Relaxed surfaces of SrSn3O4 (P-62c)

Miller indices refer to the conventional cell with roughly a = 7.5 Å, c = 5.9 Å. A slab's termination, or an adsorbate's site, needn't be the most stable one. Unless it was free, the lattice is the bulk crystal's, which may come from another functional.

A (10-10) slab (16 O, 12 Sn and 4 Sr atoms), relaxed in r2SCAN with the first 11 atoms held:
32
Lattice="5.9703 0 0 0 7.5017 0 0 0 28.2877" pbc="T T F"
O 0 2.288 12.722
O 2.985 2.288 12.722
Sn 1.493 3.69 13.032
Sr 1.493 0 13.091
O 4.478 0 13.091
Sn 4.478 1.855 14.091
Sn 4.478 5.708 14.197
O 0 6.677 15.256
O 2.985 6.677 15.256
Sn 1.493 5.708 16.315
Sn 1.493 1.855 16.421
Sn 4.478 1.656 8.103
O 3.099 2.831 8.979
O 5.856 2.831 8.979
Sn 1.493 1.975 9.909
Sn 1.493 5.604 9.864
Sr 4.478 3.749 10.965
O 1.493 3.784 10.952
Sn 4.478 7.407 10.994
O 2.994 6.027 11.268
O 5.962 6.027 11.268
O 1.493 0.003 17.436
Sr 4.478 0.012 17.454
Sn 4.478 3.719 17.643
O 0.02 2.306 17.805
O 2.966 2.306 17.805
Sr 1.493 3.767 19.341
O 0.011 6.107 19.315
O 2.974 6.107 19.315
Sn 1.493 0.021 19.554
O 4.478 3.751 19.709
Sn 4.478 5.548 20.661

A (10-10) slab (16 O, 12 Sn and 4 Sr atoms), relaxed in r2SCAN with the first 12 atoms held:
32
Lattice="5.9703 0 0 0 7.5017 0 0 0 28.3933" pbc="T T F"
Sr 1.493 0 12.031
O 4.478 0 12.031
Sn 1.493 3.69 11.972
Sn 4.478 1.855 13.032
Sn 4.478 5.708 13.137
O 0 6.677 14.197
O 2.985 6.677 14.197
Sn 1.493 5.708 15.256
Sn 1.493 1.855 15.362
O 1.493 0 16.362
Sr 4.478 0 16.362
Sn 4.478 3.69 16.421
O 3.327 3.565 8.26
Sn 2.093 2.153 8.754
Sn 1.709 5.525 8.754
O 1.176 3.737 9.854
Sn 4.562 7.483 9.924
Sr 4.685 3.959 10.105
O 3.122 6 10.206
O 0.179 6.232 10.218
O 3.044 2.367 11.561
O 0.104 2.186 11.797
O 3.089 2.186 16.596
O 0.059 2.367 16.832
O 0.137 6 18.188
O 3.164 6.232 18.175
Sr 1.7 3.959 18.288
O 4.162 3.737 18.539
Sn 1.577 7.483 18.469
Sn 5.078 2.153 19.639
Sn 4.694 5.525 19.64
O 0.342 3.565 20.134

A (11-20) slab (24 O, 18 Sn and 6 Sr atoms), relaxed in r2SCAN with the first 16 atoms held:
48
Lattice="5.9703 0 0 0 12.9933 0 0 0 24.7976" pbc="T T F"
Sn 4.478 2.224 11.512
Sr 1.493 4.331 11.451
O 4.478 4.331 11.451
O 1.493 8.662 11.451
Sr 4.478 8.662 11.451
Sn 1.493 10.769 11.512
O 0 6.497 12.276
O 2.985 6.497 12.276
O 0 2.534 12.914
O 2.985 2.534 12.914
O 0 10.459 12.914
O 2.985 10.459 12.914
Sn 4.478 5.437 13.245
Sn 1.493 7.556 13.245
Sn 1.493 1.165 13.347
Sn 4.478 11.828 13.347
O 1.493 2.158 7.613
O 4.478 10.835 7.613
Sn 1.493 4.197 7.686
Sn 4.478 8.796 7.686
Sr 4.478 1.989 8.028
Sr 1.493 11.004 8.028
O 0 0 8.634
O 2.985 0 8.634
O 3.013 3.963 9.114
O 5.942 3.963 9.114
O 0.028 9.03 9.114
O 2.957 9.03 9.114
Sn 1.493 1.198 9.45
Sn 4.478 11.795 9.45
Sn 4.478 5.338 9.59
Sn 1.493 7.655 9.59
Sr 4.478 2.023 15.232
O 1.493 2.085 15.204
Sn 1.493 4.165 15.231
Sn 4.478 8.828 15.231
O 4.478 10.908 15.204
Sr 1.493 10.97 15.232
O 0 0 16.185
O 2.985 0 16.185
O 3.098 3.837 16.465
O 5.858 3.837 16.465
O 0.113 9.156 16.465
O 2.873 9.156 16.465
Sn 4.478 5.256 16.747
Sn 1.493 7.737 16.747
Sn 1.493 1.126 17.117
Sn 4.478 11.867 17.117

A (21-30) slab (40 O, 30 Sn and 10 Sr atoms), relaxed in r2SCAN with the first 32 atoms held:
80
Lattice="5.9703 0 0 0 19.8475 0 0 0 28.8389" pbc="T T F"
Sn 1.493 7.759 12.464
Sn 1.493 17.675 12.611
Sn 4.478 5.678 12.865
O 1.493 15.594 12.949
Sr 4.478 15.594 12.949
O 0 2.765 13.089
O 2.985 2.765 13.089
Sn 1.493 1.502 13.772
Sr 1.493 11.341 13.768
O 4.478 11.341 13.768
O 0 17.636 14.046
O 2.985 17.636 14.046
Sn 4.478 9.284 14.226
O 0 13.624 14.168
O 2.985 13.624 14.168
Sn 4.478 19.062 14.213
Sn 1.493 14.847 14.92
Sn 1.493 4.916 15.066
Sn 4.478 12.767 15.32
O 1.493 2.835 15.405
Sr 4.478 2.835 15.405
O 0 9.853 15.544
O 2.985 9.853 15.544
Sn 1.493 8.591 16.228
Sr 1.493 18.43 16.223
O 4.478 18.43 16.223
O 0 4.876 16.502
O 2.985 4.876 16.502
O 0 0.865 16.624
O 2.985 0.865 16.624
Sn 4.478 6.303 16.668
Sn 4.478 16.373 16.681
Sn 1.493 3.489 7.605
O 1.493 1.485 7.959
Sr 4.478 1.399 8.408
O 4.478 17.072 8.778
O 2.997 3.595 9.056
O 5.958 3.595 9.056
Sn 4.478 15.079 9.222
Sr 1.493 17.305 9.152
Sn 4.478 5.012 9.308
O 0.001 19.389 9.357
O 2.984 19.389 9.357
Sn 1.493 0.864 9.936
Sn 1.493 10.483 10.135
Sn 4.478 18.367 10.393
O 1.493 8.491 10.511
O 0.028 15.565 10.585
O 2.957 15.565 10.585
Sr 4.478 8.43 10.778
Sr 1.493 4.293 11.299
O 4.478 4.276 11.292
Sn 1.493 14.286 11.288
O 3.012 10.566 11.575
O 5.943 10.566 11.575
O 2.993 6.528 11.735
O 5.963 6.528 11.735
Sn 4.478 2.228 11.777
Sn 4.478 12.003 11.762
Sn 1.493 2.069 17.35
Sn 1.493 11.88 17.516
O 0.109 16.957 17.834
O 2.876 16.957 17.834
Sn 4.478 19.845 17.813
O 1.493 9.84 17.886
Sr 4.478 9.765 17.937
O 4.478 5.731 18.667
Sr 1.493 5.766 18.698
Sn 4.478 13.248 18.68
Sn 1.493 15.775 18.651
O 3.101 11.805 18.782
O 5.855 11.805 18.782
Sn 4.478 3.677 19.036
O 2.986 7.968 19.249
O 5.969 7.968 19.249
Sn 1.493 9.242 19.95
O 0.114 4.173 20.201
O 2.871 4.173 20.201
Sn 4.478 7.02 20.367
Sn 1.493 2.779 20.645

A (30-31) slab (48 O, 36 Sn and 12 Sr atoms), relaxed in r2SCAN with the first 43 atoms held:
96
Lattice="7.5017 0 0 3.7508 19.0526 0 0 0 29.573" pbc="T T F"
O 8.965 14.895 11.912
O 4.576 8.419 12.259
O 1.463 1.942 12.605
Sn 5.545 6.654 12.746
Sr 3.751 3.471 12.767
Sn 7.563 3.451 12.823
Sn 1.896 6.618 12.845
O 3.751 16.173 12.767
O 8.965 17.701 12.93
O 4.576 11.225 13.276
O 1.463 4.748 13.623
Sn 9.398 15.831 13.708
Sn 7.563 18.999 13.73
O 3.751 6.277 13.785
Sn 5.545 15.796 13.807
Sr 3.751 18.979 13.785
O 5.214 1.455 13.948
O 4.576 14.031 14.294
O 8.965 7.555 14.641
O 7.502 2.733 14.803
Sr 3.751 9.083 14.803
Sn 5.545 12.267 14.781
Sn 7.563 9.063 14.859
Sn 9.398 12.231 14.88
O 5.214 4.261 14.966
O 4.576 16.837 15.312
Sn 5.647 2.391 15.744
O 8.965 10.361 15.659
Sn 1.794 2.355 15.843
Sr 7.502 5.539 15.821
Sn 3.812 5.559 15.766
O 3.751 11.89 15.821
O 5.214 7.068 15.984
O 0.825 0.591 16.33
O 8.965 13.167 16.676
O 7.502 8.345 16.839
Sr 3.751 14.696 16.839
Sn 5.545 17.879 16.817
Sn 7.563 14.676 16.894
Sn 9.398 17.843 16.916
O 5.214 9.874 17.001
O 0.825 3.397 17.348
O 8.965 15.973 17.694
Sn 9.629 17.713 8.2
O 5.243 9.701 8.794
Sn 3.836 11.172 8.832
Sn 5.705 14.334 8.784
O 8.425 16.164 8.793
Sr 7.395 10.821 9.135
Sn 9.36 14.479 9.389
O 8.496 18.898 9.351
O 7.523 13.635 9.622
O 5.067 12.614 9.718
Sr 3.709 8.046 9.923
O 9.043 9.287 9.915
Sn 5.959 4.452 10.069
O 4.688 2.942 10.495
O 5.451 15.508 10.492
Sn 1.861 1.084 10.755
Sn 5.533 1.073 10.789
Sn 3.926 16.831 10.806
O 3.734 10.576 10.864
Sr 7.443 17.077 10.918
O 4.727 5.78 11.002
O 8.975 12.047 11.147
O 5.174 18.253 11.539
O 3.716 0.675 11.731
Sn 9.374 10.089 11.756
Sn 5.566 10.179 11.829
Sn 7.519 13.304 11.826
Sr 3.739 13.141 11.902
Sr 7.456 11.031 17.782
Sn 3.846 11.17 17.83
O 3.788 17.589 17.943
Sn 5.679 8.078 18.001
O 5.38 12.528 18.023
O 7.956 5.979 18.256
Sn 8.816 7.961 18.466
Sr 7.401 1.104 18.648
O 8.895 18.85 18.604
Sn 6.009 4.446 18.921
Sn 1.769 4.516 18.922
O 7.238 14.472 18.92
O 4.364 14.986 19.079
O 7.308 9.07 19.23
Sn 3.848 1.314 19.256
O 5.568 2.465 19.795
Sn 5.652 13.575 19.831
Sr 7.721 16.837 19.816
Sn 3.638 16.647 19.948
O 7.6 4.022 20.144
O 5.435 17.41 20.45
O 3.658 0.223 20.922
O 0.653 1.209 20.881
Sn 6.863 2.608 21.599
Sn 5.647 18.911 21.925
